Relaxed point defects in K2SrZn2O4 (Pnna)

Each is one defect in a periodic cell, named by the atoms that it adds and removes. Nearby atoms may have rearranged, and its site needn't be the most stable one. Unless it was free, the lattice is the bulk crystal's, which may come from another functional.

One O vacancy (K16O31Sr8Zn16, charge +2), loosely relaxed in r2SCAN:
71
Lattice="-5.9546 0 -9.4282 -5.9546 0 9.4282 -5.9546 10.2334 0" pbc="T T T"
O -5.945 1.079 -7.552
Zn -9.918 7.726 -7.035
Zn -10.522 10.217 -7.001
O -8.885 6.162 -6.551
O -11.105 8.897 -5.726
Sr -7.452 0.031 -5.645
K -8.248 3.571 -5.438
K -11.201 3.428 -3.992
K -5.328 3.641 -4.015
K -9.625 6.569 -4.031
O -6.599 1.425 -3.658
O -8.174 8.686 -3.693
O -14.084 8.756 -3.688
Sr -10.451 9.996 -3.519
O -8.918 4.146 -2.909
O -11.899 6.049 -2.882
O -5.924 6.073 -2.863
Zn -13.369 10.218 -2.543
Zn -7.894 2.556 -2.371
Zn -6.965 7.665 -2.369
Zn -12.947 7.627 -2.326
Zn -13.395 5.053 -2.142
Zn -7.44 5.117 -2.094
O -3.015 0.891 -1.8
O -8.919 0.958 -1.836
O -11.913 9.21 -1.751
O -12.718 3.581 -0.988
O -6.736 3.632 -0.996
Sr -10.409 5.145 -1.027
Sr -4.465 5.107 -0.996
O -14.152 6.557 -1.049
O -8.131 6.6 -0.98
K -11.208 1.507 -0.834
K -5.212 1.603 -0.657
K -15.619 8.631 -0.662
K -9.675 8.614 -0.575
K -8.117 1.64 0.609
K -6.751 8.606 0.587
K -2.278 1.582 0.664
K -12.658 8.664 0.712
O -9.703 3.659 1.024
Sr -7.394 5.144 1.015
Sr -13.449 5.211 0.966
O -11.08 6.654 0.991
O -3.735 3.666 1.066
O -5.146 6.669 1.066
O -5.946 0.952 1.853
Zn -11.186 2.8 1.894
O -8.853 9.305 1.876
O -14.871 9.452 1.902
Zn -10.398 5.218 2.128
Zn -4.451 5.153 2.153
Zn -4.951 2.575 2.385
Zn -9.878 7.705 2.4
Zn -4.413 0.029 2.59
O -5.946 4.187 2.938
O -11.947 4.251 2.853
O -8.869 6.078 2.905
O -11.088 8.738 3.71
Sr -13.212 10.014 3.736
O -3.759 1.475 3.767
K -8.223 3.493 3.966
K -6.642 6.744 4.044
K -12.592 6.643 4.064
K -9.615 6.658 5.419
O -6.995 1.466 5.565
Sr -10.326 10.15 5.723
O -8.971 4.132 6.494
Zn -13.422 10.213 6.804
Zn -8.022 2.521 7.056
O -11.883 9.299 7.549

One O vacancy (K16O31Sr8Zn16, charge +1, atomic moments summing to 0.5 μB), loosely relaxed in r2SCAN:
71
Lattice="-5.9546 0 -9.4282 -5.9546 0 9.4282 -5.9546 10.2334 0" pbc="T T T"
O -5.954 0.974 -7.638
Zn -9.947 7.775 -7.041
Zn -4.409 0.199 -6.737
O -8.91 6.17 -6.561
Sr -7.408 0.034 -5.684
O -11.105 8.898 -5.717
K -8.247 3.57 -5.429
K -11.201 3.463 -4.013
K -5.305 3.599 -4.038
K -9.638 6.6 -4.038
O -6.648 1.443 -3.652
O -8.164 8.69 -3.687
O -14.092 8.753 -3.705
Sr -10.431 10.034 -3.552
O -8.935 4.141 -2.906
O -11.914 6.056 -2.907
O -5.933 6.058 -2.88
Zn -13.38 10.213 -2.559
Zn -7.906 2.549 -2.363
Zn -6.959 7.655 -2.351
Zn -12.95 7.638 -2.339
Zn -13.416 5.076 -2.155
Zn -7.446 5.106 -2.108
O -8.929 0.947 -1.829
O -2.993 0.897 -1.799
O -11.908 9.217 -1.767
O -12.719 3.605 -1.027
O -6.737 3.635 -0.994
Sr -10.426 5.129 -1.026
Sr -4.475 5.12 -0.999
O -14.153 6.57 -1.045
O -8.147 6.591 -1
K -11.196 1.539 -0.784
K -5.215 1.596 -0.678
K -9.659 8.62 -0.584
K -15.618 8.655 -0.635
K -8.143 1.625 0.637
K -6.667 8.716 0.649
K -2.266 1.599 0.667
K -12.661 8.661 0.705
O -9.736 3.652 0.979
Sr -13.436 5.166 0.973
Sr -7.425 5.162 1.01
O -11.107 6.629 0.999
O -5.184 6.663 1.05
O -3.743 3.678 1.05
O -5.931 0.952 1.83
O -8.863 9.273 1.878
O -14.887 9.414 1.88
Zn -11.056 2.652 2.075
Zn -10.426 5.156 2.112
Zn -4.468 5.173 2.141
Zn -4.947 2.58 2.366
Zn -9.906 7.679 2.391
Zn -4.412 0.019 2.592
O -11.956 4.183 2.843
O -5.959 4.184 2.918
O -8.911 6.05 2.909
O -3.753 1.482 3.743
O -11.112 8.737 3.7
Sr -13.253 10.055 3.722
K -8.228 3.453 3.969
K -12.605 6.638 4.048
K -6.664 6.758 4.017
K -9.632 6.661 5.416
O -6.895 1.461 5.616
Sr -10.343 10.17 5.715
O -8.978 4.128 6.496
Zn -13.399 10.207 6.812
Zn -7.99 2.523 7.044
O -11.866 9.278 7.554

One Sr vacancy (K16O32Sr7Zn16, charge -2), relaxed in r2SCAN:
71
Lattice="-5.9546 0 -9.4282 -5.9546 0 9.4282 -5.9546 10.2334 0" pbc="T T T"
O -5.944 0.984 -7.555
Zn -10.005 7.653 -7.198
Zn -4.464 0.002 -6.676
O -8.949 6.093 -6.534
O -11.325 8.642 -6.016
Sr -13.317 10.159 -5.657
K -8.181 3.556 -5.354
K -5.035 3.041 -4.085
K -11.16 3.55 -4.065
K -9.846 7.189 -4.084
O -7.065 1.566 -3.79
O -7.819 8.67 -3.791
O -14.125 8.744 -3.66
O -8.998 4.238 -2.894
O -5.885 5.999 -2.894
O -11.925 6.142 -2.879
Zn -7.436 0.066 -2.6
Zn -8.054 2.59 -2.347
Zn -6.83 7.646 -2.348
Zn -12.973 7.706 -2.264
Zn -7.441 5.118 -2.17
Zn -13.397 5.117 -2.125
O -9.043 0.982 -1.812
O -2.69 0.93 -1.492
O -12.192 9.304 -1.495
O -6.762 3.608 -1.031
O -12.607 3.706 -0.994
Sr -4.468 5.063 -1.044
Sr -10.416 5.172 -1.045
O -14.185 6.529 -0.993
O -8.122 6.629 -1.031
K -5.17 1.495 -0.833
K -9.713 8.741 -0.832
K -11.297 1.512 -0.68
K -15.495 8.724 -0.679
K -8.218 1.552 0.681
K -6.665 8.686 0.68
K -2.266 1.598 0.93
O -9.692 3.701 0.909
Sr -7.443 5.116 0.941
O -5.194 6.536 0.909
K -12.619 8.64 0.927
O -3.76 3.651 0.991
Sr -13.397 5.115 1.001
O -11.124 6.587 0.991
O -5.961 0.948 1.788
O -8.921 9.288 1.791
O -14.895 9.251 1.873
Zn -10.415 5.121 2.105
Zn -4.47 5.117 2.106
Zn -10.834 2.583 2.23
Zn -4.978 2.562 2.315
Zn -9.906 7.676 2.316
Zn -4.464 0.002 2.609
O -11.889 4.143 2.895
O -5.987 4.172 2.862
O -8.898 6.065 2.863
O -9.513 1.596 3.411
O -3.812 1.53 3.677
O -11.073 8.708 3.677
Sr -7.521 0.079 3.771
K -8.17 3.61 4.061
K -6.713 6.626 4.06
K -12.656 6.679 4.075
K -9.678 6.683 5.363
Sr -4.466 0.004 5.72
O -6.716 1.492 5.767
O -8.915 4.092 6.551
Zn -13.403 10.169 6.827
Zn -7.866 2.529 7.166
O -11.794 9.254 7.615

One Sr vacancy (K16O32Sr7Zn16, charge -1, atomic moments summing to 0.9 μB), relaxed in r2SCAN:
71
Lattice="-5.9546 0 -9.4282 -5.9546 0 9.4282 -5.9546 10.2334 0" pbc="T T T"
O -5.921 0.979 -7.518
Zn -10.008 7.63 -7.212
Zn -4.463 0.002 -6.678
O -8.952 6.099 -6.533
O -11.323 8.669 -6.06
Sr -13.371 10.179 -5.646
K -8.189 3.568 -5.35
K -5.055 3.049 -4.074
K -11.167 3.558 -4.062
K -9.833 7.187 -4.073
O -7.08 1.565 -3.783
O -7.804 8.672 -3.778
O -14.12 8.75 -3.664
O -9.002 4.237 -2.885
O -5.884 5.997 -2.886
O -11.929 6.144 -2.886
Zn -7.438 0.065 -2.596
Zn -8.061 2.592 -2.341
Zn -6.827 7.639 -2.341
Zn -12.976 7.702 -2.259
Zn -7.443 5.115 -2.169
Zn -13.398 5.118 -2.129
O -9.042 0.973 -1.812
O -2.679 0.928 -1.488
O -12.2 9.306 -1.494
O -6.771 3.599 -1.037
O -12.61 3.704 -0.993
Sr -4.466 5.05 -1.043
Sr -10.419 5.183 -1.043
O -14.184 6.532 -0.994
O -8.114 6.633 -1.036
K -5.161 1.498 -0.83
K -9.723 8.737 -0.826
K -11.286 1.525 -0.682
K -15.506 8.716 -0.68
K -8.19 1.572 0.666
K -6.693 8.665 0.666
K -2.243 1.607 0.929
O -9.698 3.696 0.919
Sr -7.442 5.115 0.94
O -5.187 6.541 0.92
K -12.639 8.632 0.922
O -3.759 3.641 0.993
Sr -13.397 5.117 0.998
O -11.127 6.595 0.994
O -5.964 0.946 1.8
O -8.917 9.29 1.802
O -14.914 9.255 1.913
Zn -10.422 5.133 2.107
Zn -4.465 5.103 2.107
Zn -10.831 2.606 2.216
Zn -4.976 2.562 2.314
Zn -9.909 7.675 2.314
Zn -4.464 0.002 2.595
O -11.888 4.136 2.895
O -5.988 4.17 2.862
O -8.898 6.065 2.861
O -9.512 1.568 3.366
O -3.794 1.521 3.66
O -11.089 8.718 3.663
Sr -7.462 0.062 3.779
K -6.71 6.639 4.05
K -8.174 3.598 4.052
K -12.649 6.667 4.076
K -9.672 6.679 5.366
Sr -4.46 0.005 5.712
O -6.718 1.485 5.765
O -8.912 4.089 6.544
Zn -13.399 10.172 6.836
Zn -7.863 2.533 7.171
O -11.797 9.258 7.612

One Zn vacancy (K16O32Sr8Zn15, charge -1, atomic moments summing to 0.9 μB), loosely relaxed in r2SCAN:
71
Lattice="-5.9546 0 -9.4282 -5.9546 0 9.4282 -5.9546 10.2334 0" pbc="T T T"
O -6.076 0.772 -7.536
Zn -9.996 7.805 -7.051
Zn -4.494 0.255 -6.699
O -8.932 6.192 -6.592
O -11.147 8.781 -5.678
Sr -13.43 10.183 -5.662
K -8.195 3.513 -5.444
K -5.103 3.324 -4.358
K -9.669 6.678 -4.094
K -11.18 3.532 -4.02
O -6.741 1.463 -3.674
O -8.169 8.733 -3.642
O -14.153 8.771 -3.639
Sr -10.396 10.1 -3.615
O -8.911 4.188 -2.971
O -11.954 6.095 -2.982
O -5.906 6.094 -2.888
Zn -7.459 0.019 -2.531
Zn -7.906 2.587 -2.358
Zn -12.964 7.675 -2.354
Zn -6.956 7.677 -2.357
Zn -13.418 5.096 -2.175
Zn -7.412 5.118 -2.174
O -8.956 1.012 -1.769
O -2.961 0.931 -1.741
O -11.951 9.255 -1.725
Sr -4.47 5.077 -1.07
Sr -10.393 5.252 -1.097
O -14.155 6.579 -1.068
O -8.167 6.618 -1.07
O -12.695 3.652 -1.037
O -6.683 3.66 -1.047
K -5.227 1.585 -0.685
K -15.622 8.668 -0.65
K -9.667 8.672 -0.621
K -11.057 1.794 -0.352
K -2.241 1.602 0.731
O -9.475 3.892 0.682
K -6.685 8.702 0.661
K -8.198 1.663 0.758
K -12.696 8.649 0.755
Sr -13.429 5.168 0.95
Sr -7.426 5.201 0.946
O -3.75 3.658 1.021
O -11.147 6.569 0.963
O -5.18 6.657 0.993
O -5.938 0.944 1.823
O -14.965 9.42 1.827
O -8.935 9.165 1.875
Zn -10.446 4.866 1.987
Zn -4.462 5.178 2.085
Zn -9.992 7.548 2.333
Zn -4.937 2.562 2.361
Zn -10.421 10.176 2.625
O -12.028 4.341 2.821
O -5.932 4.183 2.896
O -9.007 5.935 2.885
O -3.753 1.459 3.694
O -11.132 8.695 3.718
Sr -13.381 10.149 3.767
O -9.475 1.228 4.034
K -8.193 3.456 3.958
K -6.74 6.697 3.964
K -12.637 6.648 4.054
K -9.666 6.682 5.364
Sr -4.47 0.04 5.786
O -6.685 1.458 5.761
O -8.955 4.104 6.486
Zn -7.417 0.002 6.889
Zn -7.905 2.529 7.076
O -11.864 9.263 7.606

One interstitial O atom (K16O33Sr8Zn16, charge -2), loosely relaxed in r2SCAN:
73
Lattice="-5.9546 0 -9.4282 -5.9546 0 9.4282 -5.9546 10.2334 0" pbc="T T T"
O -6.06 0.999 -7.568
Zn -10.305 5.31 -7.284
Zn -9.903 7.825 -7.053
Zn -4.494 0.106 -6.824
O -8.716 6.334 -6.67
O -11.084 8.795 -5.703
Sr -13.42 10.098 -5.702
K -8.403 3.496 -5.629
K -5.057 3.361 -4.205
K -9.643 6.526 -4.132
O -6.635 1.201 -3.879
K -11.027 3.14 -3.891
Sr -10.443 10.208 -3.691
O -14.147 8.61 -3.609
O -8.226 8.697 -3.638
O -8.891 4.151 -2.982
O -11.829 6.09 -2.788
Zn -7.845 2.453 -2.718
O -5.851 6.237 -2.738
Zn -13.422 10.157 -2.607
Zn -7.02 7.692 -2.295
Zn -7.334 5.033 -2.197
Zn -12.899 7.637 -2.214
Zn -13.353 5.068 -2.106
O -6.304 3.413 -2.042
O -8.943 0.979 -1.93
O -3.072 0.96 -1.783
O -11.935 9.273 -1.72
O -12.663 3.538 -1.068
O -8.192 6.499 -1.087
Sr -10.345 5.052 -1.05
O -14.033 6.549 -0.951
Sr -4.638 4.779 -0.92
K -5.38 1.485 -0.652
K -15.705 8.45 -0.685
K -9.697 8.574 -0.692
K -11.128 1.53 -0.639
K -8.169 1.788 0.597
O -6.421 3.775 0.608
K -2.33 1.607 0.676
K -6.682 8.875 0.749
K -12.656 8.651 0.813
O -9.916 3.633 0.959
Sr -13.335 5.143 0.976
O -11.02 6.642 0.961
Sr -7.466 5.686 1.105
O -5.21 6.779 1.113
O -3.53 3.786 1.165
O -14.942 9.447 1.701
O -9.034 9.34 1.777
O -5.981 1.115 2.013
Zn -5.412 2.991 2.019
Zn -10.429 5.148 2.117
Zn -10.982 2.606 2.324
Zn -10.022 7.756 2.409
Zn -4.459 0.196 2.738
O -11.957 4.222 2.919
O -8.998 6.137 3.011
O -5.527 4.425 3.395
O -11.262 8.784 3.641
O -9.686 1.551 3.671
Sr -13.445 10.227 3.7
K -8.002 3.534 3.928
O -3.54 1.16 4.122
K -12.549 6.606 4.164
K -6.657 6.717 4.193
K -9.596 6.497 5.517
O -6.9 1.4 5.661
Sr -10.421 9.949 5.791
O -8.871 4.144 6.472
Zn -13.482 10.217 6.862
Zn -7.952 2.519 7.037
O -11.996 9.333 7.725

One interstitial O atom (K16O33Sr8Zn16, charge -1, atomic moments summing to 0.9 μB), loosely relaxed in r2SCAN:
73
Lattice="-5.9546 0 -9.4282 -5.9546 0 9.4282 -5.9546 10.2334 0" pbc="T T T"
O -6.026 1.023 -7.562
Zn -10.34 5.312 -7.262
Zn -9.904 7.814 -7.047
Zn -4.482 0.103 -6.813
O -8.791 6.273 -6.577
O -11.103 8.792 -5.715
Sr -13.42 10.147 -5.684
K -8.303 3.489 -5.624
K -11.085 3.301 -4.118
K -5.152 3.397 -4.098
K -9.63 6.596 -4.057
O -6.657 1.254 -3.795
Sr -10.428 10.194 -3.702
O -14.129 8.604 -3.629
O -8.176 8.701 -3.642
O -8.915 4.093 -2.981
O -11.838 6.029 -2.816
O -5.901 6.124 -2.794
Zn -7.952 2.398 -2.695
Zn -13.41 10.112 -2.592
Zn -6.985 7.647 -2.284
Zn -7.399 5.019 -2.178
Zn -12.899 7.591 -2.236
Zn -13.356 5.039 -2.105
O -8.936 0.902 -1.862
O -3.039 0.946 -1.805
O -6.407 3.365 -1.827
O -11.905 9.21 -1.754
O -8.187 6.466 -1.056
O -12.694 3.554 -0.993
Sr -10.371 5.023 -1.02
O -14.077 6.523 -0.974
Sr -4.516 4.929 -0.95
K -5.318 1.365 -0.693
K -11.151 1.537 -0.655
K -15.642 8.533 -0.662
K -9.66 8.56 -0.684
O -6.336 3.708 0.317
K -8.178 1.725 0.601
K -2.296 1.62 0.666
K -12.617 8.703 0.803
K -6.67 8.85 0.773
O -9.801 3.664 1.024
Sr -13.345 5.168 1.007
O -11.067 6.642 0.968
O -5.16 6.758 1.04
O -3.567 3.771 1.204
Sr -7.434 5.595 1.152
O -14.903 9.43 1.764
O -9.027 9.384 1.778
Zn -5.36 2.949 1.859
O -5.972 1.127 1.964
Zn -10.407 5.189 2.132
Zn -10.937 2.623 2.353
Zn -10.016 7.796 2.398
Zn -4.442 0.237 2.741
O -11.908 4.239 2.943
O -8.981 6.204 2.99
O -5.87 4.439 3.06
O -11.252 8.83 3.633
Sr -7.461 0.023 3.726
O -9.717 1.537 3.739
K -8.14 3.56 3.973
O -3.541 1.226 4.12
K -12.567 6.665 4.132
K -6.682 6.752 4.194
K -9.622 6.53 5.493
O -6.788 1.414 5.729
Sr -10.431 10.017 5.795
O -8.902 4.128 6.501
Zn -13.443 10.2 6.878
Zn -7.928 2.516 7.047
O -11.973 9.271 7.732

One interstitial K atom (K17O32Sr8Zn16, charge +1), loosely relaxed in r2SCAN:
73
Lattice="-5.9546 0 -9.4282 -5.9546 0 9.4282 -5.9546 10.2334 0" pbc="T T T"
O -5.942 1.019 -7.609
Zn -10.375 10.15 -6.985
Zn -10.148 7.588 -6.906
O -9.005 6.017 -6.374
O -11.241 8.771 -5.82
Sr -7.461 0.008 -5.743
K -8.13 3.527 -5.337
K -11.174 3.506 -4.024
K -9.634 6.609 -3.925
O -6.77 1.472 -3.767
K -5.21 3.473 -3.783
O -14.137 8.756 -3.761
Sr -10.407 10.206 -3.798
O -8.161 8.672 -3.683
O -8.932 4.145 -2.873
O -11.884 6.119 -2.854
O -5.899 6.059 -2.798
Zn -13.387 10.228 -2.657
Zn -12.936 7.701 -2.457
Zn -7.953 2.524 -2.352
Zn -6.945 7.648 -2.302
Zn -13.356 5.095 -2.097
Zn -7.427 5.087 -2.084
O -3.04 0.971 -1.973
O -11.838 9.276 -1.97
O -8.897 0.899 -1.769
O -12.445 3.519 -1.371
O -14.215 6.634 -1.182
O -6.767 3.578 -0.996
Sr -10.436 5.05 -1.017
Sr -4.417 5.062 -1.006
O -8.117 6.552 -0.948
K -9.645 8.549 -0.805
K -15.692 8.694 -0.761
K -11.138 1.475 -0.679
K -5.188 1.641 -0.709
K -2.381 1.194 0.53
K -12.354 9.152 0.498
K -8.195 1.675 0.712
K -6.737 8.454 0.749
O -3.792 3.472 0.969
O -9.797 3.661 1.015
Sr -7.446 5.054 1.008
O -4.977 6.538 0.972
K -13.053 3.698 1.093
Sr -13.74 6.703 1.114
O -11.309 6.67 1.086
O -9.017 9.271 1.746
O -14.789 8.973 1.774
O -5.973 0.977 1.865
Zn -4.396 4.986 2.095
Zn -10.458 5.166 2.135
Zn -4.943 2.537 2.401
Zn -9.991 7.692 2.38
Zn -10.754 2.528 2.524
Zn -4.474 0.007 2.67
O -8.886 6.13 2.786
O -5.974 4.155 2.881
O -11.643 4.125 3.235
O -9.538 1.315 3.554
O -3.721 1.467 3.737
O -11.15 8.734 3.738
Sr -13.375 10.129 3.709
K -8.217 3.515 4.023
K -6.7 6.613 4.078
K -12.603 6.598 4.18
K -9.633 6.622 5.379
O -6.705 1.377 5.617
Sr -10.43 10.228 5.731
O -8.884 4.138 6.53
Zn -13.424 10.202 6.782
Zn -7.85 2.508 6.947
O -11.989 9.292 7.699

One interstitial Sr atom (K16O32Sr9Zn16, charge +2), relaxed in r2SCAN:
73
Lattice="-5.9546 0 -9.4282 -5.9546 0 9.4282 -5.9546 10.2334 0" pbc="T T T"
O -5.845 1.005 -7.688
Zn -4.395 0.104 -6.782
O -8.942 6.135 -6.571
Zn -9.624 7.86 -6.628
Sr -13.334 10.211 -5.757
O -11.085 8.802 -5.733
K -8.18 3.586 -5.355
K -5.231 3.559 -4.068
K -9.627 6.605 -3.884
O -8.135 8.79 -3.879
O -6.674 1.429 -3.798
K -11.185 3.538 -3.83
O -14.079 8.706 -3.754
Sr -4.418 0.044 -3.724
O -11.922 6.031 -2.862
O -5.997 6.054 -2.904
O -8.927 4.082 -2.845
Zn -13.373 10.205 -2.694
Zn -7.873 2.486 -2.468
Zn -6.988 7.686 -2.466
Zn -12.87 7.65 -2.367
Zn -13.423 5.092 -2.063
Zn -7.455 5.079 -2.064
O -8.961 0.918 -1.966
O -2.904 0.897 -1.815
O -11.948 9.277 -1.785
O -8.404 6.673 -1.379
O -6.591 3.509 -1.22
O -12.679 3.611 -0.973
Sr -10.446 5.031 -1.009
Sr -4.533 5.081 -1.039
O -14.096 6.576 -0.95
K -5.145 1.479 -0.768
K -11.195 1.564 -0.836
K -15.463 8.683 -0.847
K -9.7 8.81 -0.771
K -8.343 1.221 0.501
K -2.184 1.642 0.68
K -12.62 8.462 0.714
K -6.129 8.881 0.686
O -5.873 6.093 0.897
O -3.784 3.726 1.035
Sr -13.486 5.015 0.99
O -10.795 6.621 0.964
Sr -8.152 6.772 0.956
O -9.448 3.651 1.099
Sr -6.949 3.769 1.119
O -5.911 1.207 1.756
O -8.843 9.089 1.786
O -14.861 9.312 1.795
Zn -4.56 5.296 2.098
Zn -10.375 5.095 2.164
Zn -10.816 2.599 2.326
Zn -4.421 0.033 2.402
Zn -4.644 2.603 2.53
Zn -10.123 7.713 2.653
O -11.936 4.156 2.781
O -5.703 4.114 3.181
O -9.073 6.135 3.172
O -3.535 1.361 3.578
O -11.287 8.916 3.573
Sr -7.378 0.195 3.684
O -9.639 1.562 3.719
K -8.165 3.663 4.146
K -12.639 6.699 4.061
K -6.645 6.674 4.069
K -9.629 6.655 5.637
Sr -10.392 10.23 5.628
O -6.673 1.478 5.744
O -8.958 4.112 6.602
Zn -13.349 10.19 6.763
Zn -7.914 2.527 7.079
O -11.838 9.213 7.529

One interstitial Zn atom (K16O32Sr8Zn17, charge +2), loosely relaxed in r2SCAN:
73
Lattice="-5.9546 0 -9.4282 -5.9546 0 9.4282 -5.9546 10.2334 0" pbc="T T T"
O -6.016 0.988 -7.662
Zn -9.974 7.71 -7.062
Zn -4.49 0.042 -6.938
O -8.894 6.144 -6.505
O -11.113 8.798 -5.757
Sr -13.357 10.187 -5.773
K -8.326 3.564 -5.55
K -5.261 3.566 -4.056
K -9.567 6.639 -3.972
O -14.07 8.669 -3.783
Sr -10.384 10.177 -3.843
O -6.746 1.46 -3.718
O -8.176 8.814 -3.739
K -11.3 3.626 -3.554
O -11.854 6.097 -2.869
Zn -8.225 2.363 -2.794
O -8.83 4.116 -2.82
O -6.011 6.052 -2.819
Zn -13.417 10.145 -2.669
Zn -12.864 7.699 -2.38
Zn -7.016 7.699 -2.377
Zn -13.414 5.251 -2.082
O -9.011 0.855 -1.931
O -2.873 1.039 -1.941
Zn -7.351 4.974 -1.892
O -11.854 9.3 -1.887
K -5.342 1.532 -1.203
O -12.7 3.698 -1.038
O -8.179 6.579 -1.021
O -14.068 6.726 -0.971
Sr -10.384 5.209 -0.919
Sr -4.448 5.435 -0.93
K -15.641 8.754 -0.759
K -9.564 8.754 -0.787
K -11.217 1.592 -0.701
O -6.444 3.835 -0.432
K -8.236 1.647 0.573
K -12.624 8.651 0.601
K -6.625 8.771 0.606
K -2.371 1.596 0.791
O -3.642 3.865 0.868
O -9.75 3.672 1.005
Sr -13.365 5.197 1.013
O -11.115 6.584 0.999
Zn -5.427 3.084 1.111
Sr -7.546 5.439 1.123
O -5.314 6.602 1.218
O -5.809 1.222 1.68
O -8.894 9.244 1.748
O -14.949 9.286 1.668
Zn -10.448 5.102 2.176
Zn -4.422 5.143 2.229
Zn -10.932 2.575 2.333
Zn -9.972 7.674 2.3
Zn -4.423 0.017 2.437
O -11.974 4.16 2.902
O -5.805 3.934 2.992
O -8.998 6.095 2.998
O -11.263 8.787 3.451
Sr -13.503 9.942 3.54
Zn -5.423 2.072 3.562
O -9.75 1.48 3.658
O -3.636 1.288 3.8
K -8.236 3.512 4.095
K -12.58 6.617 4.066
K -6.671 6.736 4.069
O -6.444 1.319 5.098
K -9.689 6.635 5.43
Sr -10.402 9.957 5.606
Zn -7.345 0.183 6.564
O -9.006 4.303 6.602
Zn -8.222 2.793 7.463
O -11.96 9.339 7.493

O in place of one K atom (K15O33Sr8Zn16, charge -1), loosely relaxed in r2SCAN:
72
Lattice="-5.9546 0 -9.4282 -5.9546 0 9.4282 -5.9546 10.2334 0" pbc="T T T"
O -5.954 1.022 -7.439
Zn -9.988 7.623 -7.095
Zn -10.414 10.154 -6.828
O -8.972 6.052 -6.51
O -11.199 8.718 -5.737
Sr -13.414 10.172 -5.671
K -7.919 3.4 -5.25
K -11.129 3.52 -4.074
K -9.681 6.777 -4.043
Sr -4.492 0.266 -3.68
O -6.754 1.437 -3.672
O -14.177 8.71 -3.664
O -8.132 8.774 -3.663
O -8.929 4.151 -2.874
O -11.87 6.078 -2.89
O -5.937 6.172 -2.764
Zn -13.438 10.208 -2.56
Zn -12.918 7.679 -2.369
Zn -7.88 2.549 -2.334
Zn -7.002 7.717 -2.281
Zn -13.382 5.12 -2.15
Zn -7.434 5.124 -2.133
O -8.97 0.957 -1.792
O -2.995 1.003 -1.774
O -11.897 9.285 -1.831
Sr -4.54 4.952 -1.128
O -6.787 3.627 -0.955
O -12.659 3.664 -0.996
Sr -10.419 5.118 -1.043
O -14.08 6.61 -1.036
O -8.206 6.587 -0.995
K -15.676 8.554 -0.719
K -9.67 8.681 -0.685
K -11.165 1.606 -0.555
K -5.237 1.584 -0.649
K -8.198 1.544 0.715
K -2.205 1.613 0.738
K -6.7 8.607 0.742
K -12.635 8.674 0.666
Sr -13.555 5.197 0.913
O -11.067 6.666 0.912
O -3.816 3.597 0.978
Sr -7.415 5.105 0.999
O -5.19 6.537 0.992
O -9.712 3.578 1.132
O -5.96 0.922 1.835
O -14.906 9.196 1.764
O -8.909 9.326 1.829
Zn -10.377 5.177 1.991
Zn -4.493 5.058 2.132
Zn -9.941 7.71 2.343
Zn -4.958 2.535 2.391
Zn -10.708 2.48 2.55
Zn -4.458 0.003 2.646
O -12.161 4.456 2.635
O -8.881 6.132 2.812
O -6.022 4.118 2.9
O -9.482 1.301 3.674
O -11.129 8.717 3.714
Sr -13.376 10.172 3.741
O -3.768 1.494 3.757
O -11.285 3.961 3.773
K -8.373 3.604 4.094
K -12.633 6.6 4.138
K -6.685 6.622 4.057
K -9.712 6.525 5.328
O -6.699 1.478 5.761
Sr -10.449 10.217 5.779
O -8.926 4.147 6.566
Zn -7.464 0.032 6.877
Zn -7.882 2.574 7.089
O -11.944 9.333 7.715

O in place of one Sr atom (K16O33Sr7Zn16, charge -2), loosely relaxed in r2SCAN:
72
Lattice="-5.9546 0 -9.4282 -5.9546 0 9.4282 -5.9546 10.2334 0" pbc="T T T"
O -5.894 0.992 -7.565
Zn -10.005 7.55 -7.1
Zn -10.483 10.121 -6.796
O -8.931 5.994 -6.621
O -11.472 8.562 -6.163
Sr -13.357 10.159 -5.654
K -8.2 3.573 -5.293
O -3.84 0.892 -5.14
K -5.084 3.08 -4.129
K -11.137 3.543 -4.067
O -7.06 1.512 -3.75
O -7.869 8.612 -3.746
O -14.094 8.705 -3.671
K -10.434 8.692 -3.744
O -5.942 5.921 -2.898
O -11.946 6.111 -2.872
O -9.018 4.098 -2.795
Zn -13.363 10.227 -2.567
Zn -8.03 2.498 -2.286
Zn -6.886 7.571 -2.329
Zn -13.037 7.644 -2.239
Zn -7.478 5.045 -2.135
Zn -13.407 5.06 -2.111
O -8.983 0.857 -1.722
O -12.057 9.215 -1.587
O -2.657 0.839 -1.435
Sr -10.411 5.212 -1.084
O -6.761 3.55 -0.98
O -12.616 3.666 -0.965
Sr -4.516 5.003 -1.044
O -14.194 6.505 -0.995
O -8.113 6.566 -0.969
K -5.127 1.474 -0.843
K -11.28 1.478 -0.739
K -15.558 8.641 -0.58
K -9.66 8.676 -0.625
K -8.175 1.585 0.703
K -6.692 8.595 0.683
O -3.796 3.561 0.947
O -9.717 3.718 0.89
O -5.201 6.471 0.904
K -12.647 8.64 0.865
K -2.244 1.569 0.965
Sr -13.396 5.102 0.996
Sr -7.461 5.068 0.971
O -11.106 6.621 1.014
O -5.943 0.87 1.769
O -8.901 9.254 1.879
O -14.881 9.197 1.965
Zn -10.914 2.642 2.086
Zn -4.476 5.035 2.061
Zn -10.429 5.139 2.119
Zn -4.98 2.495 2.299
Zn -9.912 7.65 2.409
Zn -10.425 10.196 2.651
O -5.988 4.096 2.849
O -11.928 4.143 2.865
O -8.905 6.028 2.927
O -9.33 1.847 3.193
O -3.797 1.503 3.688
O -11.082 8.683 3.749
Sr -7.48 0.034 3.816
K -6.633 6.514 4.078
K -12.803 6.698 4.129
K -8.096 3.727 4.228
K -9.73 6.682 5.403
O -6.662 1.45 5.843
Sr -10.395 10.204 5.758
O -8.952 4.014 6.639
Zn -13.38 10.106 6.852
Zn -7.872 2.461 7.22
O -11.779 9.163 7.61
